Relaxed structures: GaAs0.3125Sb0.6875/In0.125Al0.875As on In0.25Ga0.75As(001)

Each layer is strained to the substrate's lattice, and an alloy is one quasirandom cell.

A superlattice of the two layers (Al20As33Ga24In4Sb15), relaxed in r2SCAN:
96
Lattice="8.1459 0 0 0 8.1459 0 0 0 35.4728" pbc="T T T"
Ga 0.026 4.124 0.733
Ga 4.052 4.089 0.827
Ga 0.087 8.095 0.851
Ga 3.977 8.12 0.9
Sb 6.145 4.099 2.349
Sb 2.004 4.109 2.388
As 2.009 8.093 2.385
Sb 6.127 8.124 2.403
Ga 1.948 1.94 3.815
Ga 6.223 2.065 3.936
Ga 2.026 6.188 3.948
Ga 6.113 6.085 4.027
As 0.05 2.043 5.372
Sb 4.047 2.042 5.361
As 0.024 6.107 5.395
As 4.043 6.098 5.391
Ga 0.009 0.005 6.752
Ga 0.086 4.075 6.831
Ga 4.075 8.056 6.831
Ga 3.972 4.154 6.903
As 2.014 4.092 8.374
Sb 6.118 4.086 8.409
Sb 2.02 8.138 8.381
Sb 6.134 8.135 8.378
Ga 2.028 2.139 9.866
Ga 2.018 6.017 9.884
Ga 6.109 2.012 9.987
Ga 6.125 6.137 10.007
Sb 4.03 2.02 11.531
Sb 4.032 6.128 11.537
Sb 0.035 2.031 11.551
Sb 0.041 6.116 11.55
Ga 4.084 4.069 13.093
Ga 8.133 4.086 13.12
Ga 3.951 0.006 13.205
Ga 0.118 8.131 13.188
Sb 2.046 4.077 14.669
Sb 6.098 4.092 14.707
As 2.021 8.136 14.733
Sb 6.12 8.135 14.693
Ga 1.98 1.97 16.187
Ga 2.052 6.168 16.225
Ga 6.19 2.042 16.273
Ga 6.083 6.114 16.342
As 0.036 6.037 17.633
As 0.035 2.118 17.676
As 4.026 6.134 17.735
Sb 4.059 2.017 17.767
Al 0.044 4.103 19.137
Al 4.033 4.193 19.235
In 0.028 8.129 19.178
Al 4.045 8.03 19.282
As 6.137 4.199 20.526
As 2.013 4.095 20.661
As 6.04 8.025 20.663
As 2.106 8.128 20.768
Al 2.048 2.057 22.094
In 6.097 2.071 22.061
Al 2.026 6.09 22.13
Al 6.122 6.08 22.11
As 4.078 6.091 23.511
As 8.142 6.102 23.535
As 0.088 2.04 23.569
As 3.982 2.047 23.585
Al 0.013 4.077 24.947
Al 4.062 4.084 24.933
Al 0.011 8.139 24.943
Al 4.062 8.129 24.931
As 6.106 0.002 26.334
As 2.052 4.079 26.333
As 6.096 4.068 26.313
As 2.039 8.138 26.354
Al 6.092 2.049 27.731
Al 2.054 2.052 27.736
Al 2.051 6.093 27.728
Al 6.092 6.094 27.723
As 8.144 2.135 29.089
As 0.006 6.008 29.065
As 4.063 6.104 29.146
As 4.075 2.039 29.168
Al 0.009 4.086 30.577
Al 4.066 4.083 30.573
In 0.023 8.132 30.57
Al 4.056 8.134 30.554
As 2.042 4.068 32.007
As 6.107 4.16 31.958
As 6.004 8.05 32.002
As 2.147 0.006 32.086
Al 2.068 6.096 33.431
Al 2.056 2.049 33.454
In 6.092 2.029 33.487
Al 6.081 6.109 33.459
As 0.017 6.139 34.795
As 0.114 2.011 34.939
As 4.058 6.11 34.89
As 3.958 2.026 34.985
